Relaxed point defects in LaMnAsO5 (P-1)

Each is one defect in a periodic cell, named by the atoms that it adds and removes. Nearby atoms may have rearranged, and its site needn't be the most stable one. Unless it was free, the lattice is the bulk crystal's, which may come from another functional.

One O vacancy (As16La16Mn16O79), relaxed in r2SCAN:
127
Lattice="8.0335 2.9425 -6.7988 14.8992 -6.3237 -19.5769 3.0473 8.5564 -18.5276" pbc="T T T"
O 21.948 5.688 -39.947
O 24.53 2.23 -38.349
La 23.137 4.166 -38.281
O 20.742 5.035 -37.213
Mn 21.004 1.961 -36.928
As 20.174 6.364 -36.358
O 22.556 2.991 -36.068
O 17.459 3.008 -35.56
O 22.048 1.41 -33.964
As 17.44 3.109 -33.802
O 16.623 1.58 -33.477
O 19.146 2.793 -33.384
Mn 16.731 6.939 -33.413
La 20.541 1.291 -31.981
La 14.261 5.009 -32.004
O 15.841 6.679 -31.507
O 17.656 1.769 -30.679
O 18.219 4.564 -30.677
Mn 17.563 6.545 -30.6
Mn 18.162 -0.507 -30.54
O 15.659 3.541 -30.503
As 17.285 3.287 -30.053
O 12.862 4.901 -29.988
O 19.941 0.242 -29.74
O 14.025 7.645 -29.222
O 17.465 3.309 -28.37
As 20.094 0.152 -28.053
O 12.446 3.287 -27.896
O 19.165 -1.195 -27.597
As 14.792 -0.087 -27.602
As 14.168 7.588 -27.532
O 16.463 -0.108 -27.285
O 19.621 1.601 -27.321
O 13.223 6.257 -27.064
Mn 13.983 4.323 -27.031
O 14.229 1.261 -26.756
O 10.508 7.32 -26.759
O 13.718 9.046 -26.828
La 16.857 2.169 -26.141
O 15.682 4.218 -26.098
La 11.917 2.06 -25.764
O 10.402 3.933 -25.696
O 19.024 -3.491 -25.617
La 10.944 9.615 -25.629
La 17.625 -1.574 -25.541
O 13.093 3.959 -25.15
La 11.665 5.835 -25.056
Mn 20.728 -3.385 -24.624
O 15.248 -0.728 -24.556
O 18.221 0.714 -24.514
Mn 15.423 -3.753 -24.268
O 14.343 6.451 -24.341
Mn 14.777 4.149 -24.158
O 15.4 2.063 -24.127
O 12.258 8.106 -24.08
O 12.982 0.611 -24.016
O 9.244 6.642 -24.035
As 14.655 0.593 -23.705
O 9.5 9.436 -23.619
O 16.959 -2.747 -23.375
As 8.718 7.998 -23.182
O 11.06 4.638 -22.91
O 14.893 0.475 -22.029
As 17.223 -2.871 -21.704
O 8.979 7.863 -21.516
O 16.472 -4.32 -21.251
Mn 16.421 1.533 -21.178
As 11.328 4.528 -21.235
O 16.669 -1.514 -20.866
O 13.002 4.527 -20.932
O 13.7 -2.981 -20.825
O 10.591 3.06 -20.801
Mn 11.225 0.988 -20.741
Mn 10.506 8.976 -20.662
O 10.744 5.852 -20.379
O 7.77 4.422 -20.313
Mn 5.263 8.509 -20.202
La 14.309 -0.711 -19.851
O 12.899 1.199 -19.757
O 15.557 1.171 -19.297
La 8.375 6.723 -19.346
La 15.013 -4.482 -19.182
La 14.149 3.076 -19.199
O 6.96 8.631 -19.244
O 10.321 0.914 -18.81
La 9.154 2.978 -18.772
O 4.389 8.369 -18.262
O 11.766 3.886 -18.154
O 12.287 -3.857 -18.144
O 15.448 -2.17 -18.103
Mn 12.023 0.876 -17.872
O 12.755 -1.071 -17.789
O 9.524 5.239 -17.609
As 11.842 -2.438 -17.365
As 11.197 5.227 -17.301
O 6.797 6.312 -17.323
O 13.577 1.908 -17.017
As 5.864 4.978 -16.845
O 8.538 1.91 -16.572
O 12.075 -2.599 -15.682
O 6.004 4.93 -15.158
O 13.022 0.356 -14.914
As 8.668 1.87 -14.884
O 7.699 0.558 -14.409
O 10.296 1.644 -14.433
Mn 7.786 5.654 -14.345
O 8.248 3.349 -14.195
O 10.099 -1.492 -13.454
La 5.342 3.875 -12.969
La 11.606 0.186 -12.857
O 4.174 5.903 -12.906
O 6.858 5.559 -12.432
O 8.809 0.744 -11.685
Mn 9.185 -1.579 -11.495
O 6.72 2.409 -11.425
O 9.291 3.545 -11.447
As 8.355 2.209 -10.982
O 3.91 3.742 -10.948
O 8.493 2.146 -9.295
O 3.432 2.16 -8.831
As 5.792 -1.149 -8.546
Mn 4.988 3.172 -7.94
O 5.254 0.2 -7.704
O 6.693 3.082 -7.02
La 2.834 1.001 -6.652
O 1.439 2.919 -6.555
O 3.995 -0.497 -4.96
